Relaxed structures: Fm-3m BaSe(100) on I4/mmm SrO2(001)

5 cells of BaSe(100) on 9 of SrO2(001), with [031] along [100]; the film is strained by +1.4% and +1.4% in the plane and −0.2% along its normal. The learned potential PET-MAD placed the film on the substrate, for up to three pairs of terminations. DFT then relaxed up to 6 Å on each side of the interface, with the rest of the substrate held and the rest of the film rigid, and the same atoms of each slab alone.

The interface (30 Ba, 108 O, 30 Se and 54 Sr atoms), relaxed in r2SCAN+rVV10:
222
Lattice="10.595 0 0 0 10.595 0 0 0 50.4" pbc="T T F"
O 3.528 3.525 6.545
O 7.059 3.525 6.545
O 10.591 3.525 6.545
O 3.528 7.056 6.545
O 7.059 7.056 6.545
O 10.591 7.056 6.545
O 3.528 10.588 6.545
O 7.059 10.588 6.545
O 10.591 10.588 6.545
Sr 1.762 1.759 7.344
Sr 5.294 1.759 7.344
Sr 8.825 1.759 7.344
Sr 1.762 5.291 7.344
Sr 5.294 5.291 7.344
Sr 8.825 5.291 7.344
Sr 1.762 8.822 7.344
Sr 5.294 8.822 7.344
Sr 8.825 8.822 7.344
O 3.528 3.525 8.053
O 7.06 3.525 8.053
O 10.592 3.525 8.053
O 3.528 7.057 8.053
O 7.06 7.057 8.053
O 10.592 7.057 8.053
O 3.528 10.588 8.053
O 7.06 10.588 8.053
O 10.592 10.588 8.053
O 1.756 1.771 9.897
O 5.288 1.771 9.897
O 8.82 1.771 9.897
O 1.756 5.303 9.897
O 5.288 5.303 9.897
O 8.82 5.303 9.897
O 1.756 8.835 9.897
O 5.288 8.835 9.897
O 8.82 8.835 9.897
Sr 3.527 0 10.648
Sr 7.059 0 10.648
Sr 10.59 0 10.648
Sr 3.527 3.532 10.648
Sr 7.059 3.532 10.648
Sr 10.59 3.532 10.648
Sr 3.527 7.064 10.648
Sr 7.059 7.064 10.648
Sr 10.59 7.064 10.648
O 1.766 1.766 11.389
O 5.298 1.766 11.389
O 8.829 1.766 11.389
O 1.766 5.298 11.389
O 5.298 5.298 11.389
O 8.829 5.298 11.389
O 1.766 8.829 11.389
O 5.298 8.829 11.389
O 8.829 8.829 11.389
O 0 0 13.211
O 3.532 0 13.211
O 7.063 0 13.211
O 0 3.532 13.211
O 3.532 3.532 13.211
O 7.063 3.532 13.211
O 0 7.063 13.211
O 3.532 7.063 13.211
O 7.063 7.063 13.211
Sr 1.766 1.766 13.96
Sr 5.298 1.766 13.96
Sr 8.829 1.766 13.96
Sr 1.766 5.298 13.96
Sr 5.298 5.298 13.96
Sr 8.829 5.298 13.96
Sr 1.766 8.829 13.96
Sr 5.298 8.829 13.96
Sr 8.829 8.829 13.96
O 0 0 14.709
O 3.532 0 14.709
O 7.063 0 14.709
O 0 3.532 14.709
O 3.532 3.532 14.709
O 7.063 3.532 14.709
O 0 7.063 14.709
O 3.532 7.063 14.709
O 7.063 7.063 14.709
O 1.766 1.766 16.531
O 5.298 1.766 16.531
O 8.829 1.766 16.531
O 1.766 5.298 16.531
O 5.298 5.298 16.531
O 8.829 5.298 16.531
O 1.766 8.829 16.531
O 5.298 8.829 16.531
O 8.829 8.829 16.531
Sr 0 0 17.28
Sr 3.532 0 17.28
Sr 7.063 0 17.28
Sr 0 3.532 17.28
Sr 3.532 3.532 17.28
Sr 7.063 3.532 17.28
Sr 0 7.063 17.28
Sr 3.532 7.063 17.28
Sr 7.063 7.063 17.28
O 1.766 1.766 18.029
O 5.298 1.766 18.029
O 8.829 1.766 18.029
O 1.766 5.298 18.029
O 5.298 5.298 18.029
O 8.829 5.298 18.029
O 1.766 8.829 18.029
O 5.298 8.829 18.029
O 8.829 8.829 18.029
O 0 0 19.851
O 3.532 0 19.851
O 7.063 0 19.851
O 0 3.532 19.851
O 3.532 3.532 19.851
O 7.063 3.532 19.851
O 0 7.063 19.851
O 3.532 7.063 19.851
O 7.063 7.063 19.851
Sr 1.763 1.783 20.603
Sr 5.294 1.755 20.579
Sr 8.851 1.763 20.601
Sr 1.756 5.298 20.608
Sr 5.307 5.316 20.602
Sr 8.825 5.28 20.607
Sr 1.781 8.819 20.598
Sr 5.29 8.822 20.608
Sr 8.819 8.834 20.587
O 0.037 0.021 21.335
O 7.057 0.002 21.34
O 7.091 3.5 21.332
O 3.522 3.565 21.327
O 10.571 7.039 21.325
O 3.549 7.052 21.347
O 7.065 7.079 21.344
O 3.515 10.582 21.341
O 10.59 3.528 21.35
O 5.213 1.756 23.06
O 1.792 8.719 23.133
O 8.863 8.921 23.086
O 1.73 5.307 23.232
O 5.401 5.298 23.162
O 8.768 5.3 23.243
O 1.759 1.834 23.257
O 8.864 1.751 23.293
O 5.282 8.822 23.334
Sr 3.558 3.579 23.746
Sr 10.554 7.069 23.726
Sr 7.04 3.477 23.799
Sr 0.065 10.563 23.829
Sr 3.483 0.008 23.925
Sr 7.046 0.023 23.898
Sr 7.102 7.106 23.995
Sr 3.543 7.007 24.075
Sr 10.575 3.552 24.245
O 5.268 1.777 24.573
O 1.737 8.78 24.643
O 8.856 8.859 24.598
O 5.362 5.266 24.671
O 8.738 5.261 24.748
O 1.716 5.359 24.738
O 8.894 1.618 24.788
O 1.878 1.859 24.757
O 5.256 8.891 24.831
Ba 9.232 0.651 27.447
Ba 2.889 2.684 27.448
Ba 7.153 4.882 27.441
Se 3.943 5.965 27.439
Se 6.12 1.685 27.474
Se 10.357 3.785 27.469
Ba 0.83 6.979 27.454
Se 8.175 7.989 27.451
Ba 5.056 9.091 27.498
Se 1.854 10.167 27.456
Se 9.269 0.62 30.705
Ba 6.093 1.683 30.718
Se 2.912 2.739 30.696
Ba 10.33 3.796 30.712
Se 7.151 4.861 30.695
Ba 3.974 5.918 30.704
Se 0.795 6.975 30.692
Ba 8.211 8.036 30.71
Se 5.033 9.097 30.739
Ba 1.851 10.157 30.712
Ba 9.271 0.621 34.007
Se 6.092 1.681 34.007
Ba 2.914 2.74 34.007
Se 10.33 3.8 34.007
Ba 7.152 4.859 34.007
Se 3.973 5.919 34.007
Ba 0.795 6.978 34.007
Se 8.211 8.038 34.007
Ba 5.033 9.097 34.007
Se 1.854 10.157 34.007
Se 9.271 0.621 37.304
Ba 6.092 1.681 37.304
Se 2.914 2.74 37.304
Ba 10.33 3.8 37.304
Se 7.152 4.859 37.304
Ba 3.973 5.919 37.304
Se 0.795 6.978 37.304
Ba 8.211 8.038 37.304
Se 5.033 9.097 37.304
Ba 1.854 10.157 37.304
Ba 9.275 0.621 40.611
Se 6.092 1.679 40.604
Ba 2.918 2.74 40.611
Se 10.33 3.798 40.604
Ba 7.156 4.859 40.611
Se 3.973 5.917 40.604
Ba 0.799 6.978 40.611
Se 8.211 8.036 40.604
Ba 5.037 9.097 40.611
Se 1.854 10.155 40.604
Se 9.273 0.617 43.847
Ba 6.094 1.675 43.821
Se 2.916 2.736 43.847
Ba 10.332 3.794 43.821
Se 7.154 4.855 43.847
Ba 3.975 5.913 43.821
Se 0.797 6.974 43.847
Ba 8.213 8.032 43.821
Se 5.035 9.093 43.847
Ba 1.856 10.151 43.821

The strained slab of Fm-3m BaSe(100) alone (30 Ba and 30 Se atoms), relaxed in r2SCAN+rVV10:
60
Lattice="10.595 0 0 0 10.595 0 0 0 30.24" pbc="T T F"
Se 6.097 1.681 6.924
Se 10.334 3.797 6.925
Se 3.977 5.92 6.926
Se 8.214 8.035 6.924
Se 1.858 10.156 6.925
Ba 9.275 0.617 6.953
Ba 2.917 2.737 6.952
Ba 7.154 4.854 6.955
Ba 0.798 6.975 6.954
Ba 5.036 9.094 6.952
Se 9.273 0.624 10.173
Ba 6.094 1.682 10.167
Se 2.914 2.743 10.172
Ba 10.332 3.801 10.165
Se 7.151 4.861 10.173
Ba 3.974 5.918 10.167
Se 0.795 6.98 10.174
Ba 8.211 8.04 10.167
Se 5.036 9.1 10.173
Ba 1.857 10.158 10.167
Ba 9.272 0.625 13.476
Se 6.093 1.684 13.476
Ba 2.915 2.744 13.476
Se 10.331 3.803 13.476
Ba 7.153 4.863 13.476
Se 3.974 5.922 13.476
Ba 0.796 6.982 13.476
Se 8.212 8.041 13.476
Ba 5.034 9.101 13.476
Se 1.855 10.16 13.476
Se 9.272 0.625 16.773
Ba 6.093 1.684 16.773
Se 2.915 2.744 16.773
Ba 10.331 3.803 16.773
Se 7.153 4.863 16.773
Ba 3.974 5.922 16.773
Se 0.796 6.982 16.773
Ba 8.212 8.041 16.773
Se 5.034 9.101 16.773
Ba 1.855 10.16 16.773
Ba 9.276 0.625 20.08
Se 6.093 1.683 20.073
Ba 2.919 2.744 20.08
Se 10.331 3.802 20.073
Ba 7.157 4.863 20.08
Se 3.974 5.921 20.073
Ba 0.8 6.982 20.08
Se 8.212 8.04 20.073
Ba 5.038 9.101 20.08
Se 1.855 10.159 20.073
Se 9.274 0.621 23.316
Ba 6.096 1.679 23.29
Se 2.917 2.74 23.316
Ba 10.334 3.798 23.29
Se 7.155 4.859 23.316
Ba 3.977 5.917 23.29
Se 0.798 6.978 23.316
Ba 8.215 8.036 23.29
Se 5.036 9.097 23.316
Ba 1.858 10.155 23.29
